Relaxed surfaces of GeBe23Zn8Te32 (P-42m)

Miller indices refer to the conventional cell with roughly a = 11.6 Å, c = 11.6 Å. A slab's termination, or an adsorbate's site, needn't be the most stable one. Unless it was free, the lattice is the bulk crystal's, which may come from another functional.

A (101) slab (46 Be, 2 Ge, 64 Te and 16 Zn atoms), relaxed in r2SCAN with the first 63 atoms held:
128
Lattice="11.596 0 0 0 16.4403 0 0 0 28.81" pbc="T T F"
Be 0.002 0.048 11.265
Te 4.421 2.13 11.268
Te 10.208 2.11 11.28
Te 10.196 10.343 11.293
Te 4.441 10.352 11.305
Be 5.804 0.067 11.357
Be 0 4.172 11.357
Be 5.798 4.172 11.357
Te 4.421 6.214 11.446
Te 10.208 6.233 11.434
Be 0.002 8.295 11.449
Be 5.804 8.277 11.357
Be 0 12.392 11.357
Be 5.798 12.392 11.357
Te 4.441 14.432 11.409
Te 10.196 14.441 11.422
Te 1.568 16.394 13.126
Zn 8.669 2.141 13.386
Zn 2.927 2.153 13.398
Te 1.388 4.259 13.418
Te 7.175 4.271 13.399
Be 2.903 6.23 13.414
Be 8.693 6.239 13.405
Te 7.191 8.212 13.411
Zn 2.905 10.339 13.412
Zn 8.691 10.347 13.42
Te 1.4 12.467 13.406
Te 7.155 12.454 13.396
Be 2.955 14.406 13.358
Be 8.641 14.403 13.361
Te 7.197 16.427 13.414
Te 1.402 8.208 13.46
Te 4.405 6.246 15.387
Te 10.194 6.295 15.383
Te 10.027 14.181 15.35
Te 4.399 14.469 15.382
Ge 0 0.082 15.467
Be 5.798 0.082 15.467
Be 5.792 4.192 15.462
Be 11.594 4.285 15.48
Be 0 8.302 15.467
Be 5.798 8.302 15.467
Te 4.405 10.359 15.548
Be 11.594 12.32 15.454
Be 5.792 12.413 15.473
Te 4.399 2.136 15.553
Te 10.027 2.424 15.584
Te 10.194 10.31 15.551
Te 7.197 0.178 17.52
Te 1.4 4.138 17.529
Te 7.155 4.151 17.538
Zn 2.905 6.266 17.522
Zn 8.691 6.258 17.514
Te 1.402 8.397 17.475
Te 7.191 8.393 17.523
Be 2.903 10.375 17.52
Be 8.693 10.366 17.53
Te 1.388 12.346 17.516
Te 7.175 12.334 17.536
Zn 2.927 14.452 17.537
Zn 8.669 14.464 17.548
Be 2.955 2.199 17.576
Be 8.641 2.202 17.573
Te 10.233 6.156 7.014
Ge 0.302 8.389 6.957
Te 4.488 14.442 7.033
Te 10.248 14.463 7.013
Te 4.461 6.231 7.055
Te 4.266 2.124 7.209
Te 10.02 2.114 7.206
Te 4.239 10.331 7.238
Te 10.006 10.414 7.209
Be 11.207 0.096 7.73
Be 5.426 0.089 7.785
Be 11.222 4.114 7.766
Be 5.428 4.152 7.796
Be 5.419 8.307 7.801
Be 5.423 12.359 7.795
Be 11.216 12.407 7.771
Zn 2.981 6.241 9.232
Zn 8.805 6.235 9.201
Zn 2.978 14.445 9.193
Zn 8.769 14.442 9.192
Te 1.432 0.139 9.254
Te 7.231 0.135 9.349
Be 2.91 2.126 9.268
Be 8.699 2.121 9.287
Te 1.428 4.104 9.341
Te 7.241 8.349 9.345
Be 2.928 10.329 9.328
Be 8.72 10.326 9.292
Te 1.429 12.32 9.343
Te 7.237 12.308 9.346
Te 7.239 4.111 9.352
Te 1.447 8.365 9.454
Te 1.564 0.212 17.823
Te 4.478 2.184 19.531
Te 10.238 2.156 19.505
Te 4.429 10.368 19.488
Te 10.242 10.373 19.468
Be 5.828 0.097 19.612
Be 0.022 4.211 19.607
Be 5.824 4.245 19.642
Te 10.226 6.265 19.628
Be 0.031 8.318 19.565
Be 5.817 8.323 19.604
Be 0.022 12.429 19.599
Be 5.82 12.411 19.627
Te 10.238 14.497 19.648
Te 4.414 6.28 19.659
Te 4.439 14.467 19.675
Be 0.041 0.113 19.757
Be 2.486 6.267 21.066
Be 8.316 6.279 21.064
Zn 2.49 10.367 21.146
Zn 8.32 10.373 21.146
Be 2.51 14.49 21.104
Be 8.311 14.482 21.067
Zn 2.517 2.137 21.182
Zn 8.3 2.172 21.168
Te 1.29 4.317 21.704
Te 7.108 4.35 21.732
Te 1.263 8.204 21.689
Te 7.096 8.213 21.7
Te 1.284 12.541 21.701
Te 7.11 12.537 21.715
Te 7.103 16.426 21.709
Te 1.322 16.42 21.855

A (101) slab (46 Be, 2 Ge, 64 Te and 16 Zn atoms), relaxed in r2SCAN with the first 60 atoms held:
128
Lattice="11.596 0 0 0 16.4403 0 0 0 29.0231" pbc="T T F"
Ge 0 0.082 11.332
Be 5.798 0.082 11.332
Be 5.792 4.192 11.327
Be 11.594 4.285 11.345
Be 0 8.302 11.332
Be 5.798 8.302 11.332
Be 11.594 12.32 11.319
Be 5.792 12.413 11.337
Te 4.399 2.136 11.417
Te 10.027 2.424 11.449
Te 10.194 10.31 11.416
Te 4.405 10.359 11.413
Te 1.402 8.397 13.339
Te 7.197 0.178 13.385
Be 2.955 2.199 13.441
Be 8.641 2.202 13.438
Te 1.4 4.138 13.394
Te 7.155 4.151 13.403
Zn 2.905 6.266 13.387
Zn 8.691 6.258 13.379
Te 7.191 8.393 13.388
Be 2.903 10.375 13.385
Be 8.693 10.366 13.394
Te 1.388 12.346 13.381
Te 7.175 12.334 13.4
Zn 2.927 14.452 13.401
Zn 8.669 14.464 13.413
Te 1.568 0.211 13.673
Be 5.804 0.098 15.442
Te 4.441 2.173 15.39
Te 10.196 2.164 15.378
Be 0 4.213 15.442
Be 5.798 4.213 15.442
Be 0.002 8.31 15.35
Be 5.804 8.328 15.442
Te 4.421 10.391 15.353
Te 10.208 10.372 15.365
Be 0 12.433 15.442
Be 5.798 12.433 15.442
Be 0.002 0.116 15.534
Te 4.441 6.252 15.494
Te 10.196 6.262 15.506
Te 4.421 14.475 15.531
Te 10.208 14.495 15.519
Te 1.568 8.215 17.211
Be 2.955 6.227 17.443
Be 8.641 6.224 17.446
Te 1.402 0.029 17.545
Te 7.191 0.033 17.496
Zn 2.905 2.16 17.497
Zn 8.691 2.168 17.505
Te 1.4 4.288 17.491
Te 7.155 4.275 17.481
Te 7.197 8.248 17.499
Zn 2.927 10.414 17.483
Zn 8.669 10.402 17.471
Te 1.388 12.521 17.503
Te 7.175 12.533 17.484
Be 2.903 14.491 17.499
Be 8.693 14.5 17.49
Te 4.538 2.141 6.965
Te 10.233 2.137 7.017
Te 4.435 10.308 6.972
Te 10.256 10.336 7.016
Te 4.344 14.417 7.098
Te 4.22 6.238 7.165
Te 10.04 6.233 7.19
Te 10.015 14.424 7.16
Be 5.461 0.037 7.722
Be 11.201 0.023 7.653
Be 5.42 4.233 7.725
Be 5.399 8.252 7.743
Be 5.425 12.366 7.694
Be 11.208 4.205 7.767
Be 11.212 8.26 7.759
Be 11.211 12.415 7.75
Te 1.596 16.416 8.906
Zn 3.03 2.159 9.132
Be 2.97 14.419 9.146
Zn 8.725 2.157 9.156
Be 2.897 6.241 9.246
Be 8.69 6.25 9.25
Zn 2.981 10.339 9.17
Zn 8.766 10.337 9.184
Be 8.631 14.392 9.19
Te 1.426 4.25 9.324
Te 7.193 4.283 9.308
Te 1.425 8.22 9.313
Te 7.208 8.221 9.31
Te 7.172 12.427 9.297
Te 1.438 12.471 9.299
Te 7.235 16.431 9.326
Te 4.399 6.25 11.241
Te 10.195 6.295 11.243
Te 10.031 14.187 11.203
Te 4.391 14.474 11.223
Te 10.159 6.163 19.395
Te 4.384 6.299 19.462
Te 4.418 14.497 19.467
Te 10.245 14.493 19.463
Be 0.033 0.111 19.624
Be 5.804 0.11 19.58
Te 4.409 2.174 19.629
Te 10.228 2.159 19.632
Be 0.047 4.2 19.576
Be 5.777 4.243 19.576
Be 5.804 8.325 19.564
Te 4.407 10.372 19.614
Te 10.213 10.432 19.623
Be 5.795 12.432 19.567
Be 0.066 12.46 19.606
Ge 0.365 8.243 19.784
Be 8.289 2.166 21.032
Be 8.281 10.371 21.044
Be 2.487 2.234 21.059
Zn 8.268 6.271 21.122
Zn 8.297 14.492 21.114
Zn 2.478 14.51 21.156
Zn 2.677 6.456 21.439
Be 2.742 10.361 21.38
Te 7.084 0.22 21.672
Te 1.296 0.27 21.723
Te 7.062 4.101 21.667
Te 1.315 4.229 21.654
Te 7.073 8.439 21.677
Te 1.32 12.294 21.692
Te 7.077 12.322 21.659
Te 2.212 8.562 22.752

A (110) slab (46 Be, 2 Ge, 64 Te and 16 Zn atoms), relaxed in r2SCAN with the first 64 atoms held:
128
Lattice="11.6541 0 0 0 16.3992 0 0 0 28.7116" pbc="T T F"
Te 1.743 0 11.164
Te 7.31 4.132 11.233
Te 7.31 12.268 11.233
Be 2.988 2.088 11.291
Be 8.666 2.091 11.294
Te 1.516 4.092 11.253
Be 2.91 6.148 11.339
Be 8.744 6.157 11.33
Be 8.744 10.242 11.33
Be 2.91 10.251 11.339
Te 1.516 12.307 11.253
Be 2.988 14.311 11.291
Be 8.666 14.308 11.294
Te 7.325 0 11.403
Te 1.511 8.2 11.434
Te 7.341 8.2 11.411
Ge 0 0 13.382
Be 5.827 0 13.382
Te 4.329 1.979 13.382
Te 9.912 2.218 13.382
Zn 0.008 4.14 13.382
Zn 5.833 4.108 13.382
Te 4.313 6.229 13.382
Te 10.144 6.252 13.382
Be 0 8.2 13.382
Be 5.827 8.2 13.382
Te 10.144 10.147 13.382
Te 4.313 10.17 13.382
Zn 0.008 12.259 13.382
Zn 5.833 12.291 13.382
Te 9.912 14.181 13.382
Te 4.329 14.42 13.382
Te 1.511 8.2 15.33
Te 7.325 0 15.361
Be 2.91 6.148 15.425
Be 8.744 6.157 15.434
Te 7.341 8.2 15.353
Be 8.744 10.242 15.434
Be 2.91 10.251 15.425
Be 2.988 2.088 15.473
Be 8.666 2.091 15.47
Te 1.516 4.092 15.511
Te 7.31 4.132 15.531
Te 1.516 12.307 15.511
Te 7.31 12.268 15.531
Be 2.988 14.311 15.473
Be 8.666 14.308 15.47
Te 1.743 0 15.6
Te 4.345 6.05 17.45
Zn 11.646 8.2 17.442
Te 4.345 10.349 17.45
Zn 5.821 0 17.49
Zn 11.646 0 17.522
Te 4.345 2.149 17.514
Te 10.138 2.129 17.474
Be 0 4.1 17.482
Be 5.827 4.1 17.482
Te 10.138 6.071 17.49
Zn 5.821 8.2 17.474
Te 10.138 10.328 17.49
Be 0 12.299 17.482
Be 5.827 12.299 17.482
Te 4.345 14.25 17.514
Te 10.138 14.27 17.474
Te 1.615 0 6.935
Te 7.431 0 7.013
Te 1.554 8.2 7.013
Te 7.418 8.2 7.027
Te 1.351 4.097 7.194
Te 7.221 4.112 7.174
Te 1.351 12.302 7.194
Te 7.221 12.287 7.174
Be 2.55 2.077 7.735
Be 2.55 14.323 7.735
Be 8.38 2.081 7.762
Be 2.519 6.129 7.759
Be 8.386 6.128 7.764
Be 2.519 10.27 7.759
Be 8.386 10.271 7.764
Be 8.38 14.318 7.762
Zn 0.095 0 9.09
Zn 5.906 0 9.165
Be 5.844 4.14 9.218
Zn 0.088 8.2 9.201
Zn 5.903 8.2 9.183
Be 5.844 12.26 9.218
Te 10.185 2.116 9.331
Te 4.393 2.156 9.268
Be 0.008 4.097 9.261
Te 4.334 6.09 9.31
Te 10.188 6.078 9.331
Te 4.334 10.309 9.31
Te 10.188 10.321 9.331
Be 0.008 12.302 9.261
Te 4.393 14.243 9.268
Te 10.185 14.284 9.331
Te 1.542 4.109 19.441
Te 7.384 4.11 19.443
Te 1.542 12.29 19.441
Te 7.384 12.289 19.443
Be 2.957 6.162 19.519
Te 1.559 8.2 19.5
Be 2.957 10.238 19.519
Te 7.359 0 19.606
Be 2.928 2.058 19.579
Be 8.76 2.054 19.561
Be 8.775 6.163 19.562
Te 7.36 8.2 19.603
Be 8.775 10.236 19.562
Be 2.928 14.341 19.579
Be 8.76 14.345 19.561
Te 1.527 0 19.655
Be 5.428 0 21.018
Be 11.247 0 21.043
Be 5.421 8.2 21.004
Zn 5.433 4.104 21.091
Zn 11.261 4.087 21.118
Zn 5.433 12.295 21.091
Zn 11.261 12.312 21.118
Te 4.2 6.265 21.638
Te 4.2 10.134 21.638
Te 4.219 1.941 21.667
Te 10.027 1.934 21.663
Te 9.997 6.223 21.68
Te 9.997 10.176 21.68
Te 4.219 14.458 21.667
Te 10.027 14.465 21.663
Ge 0.224 8.2 21.943
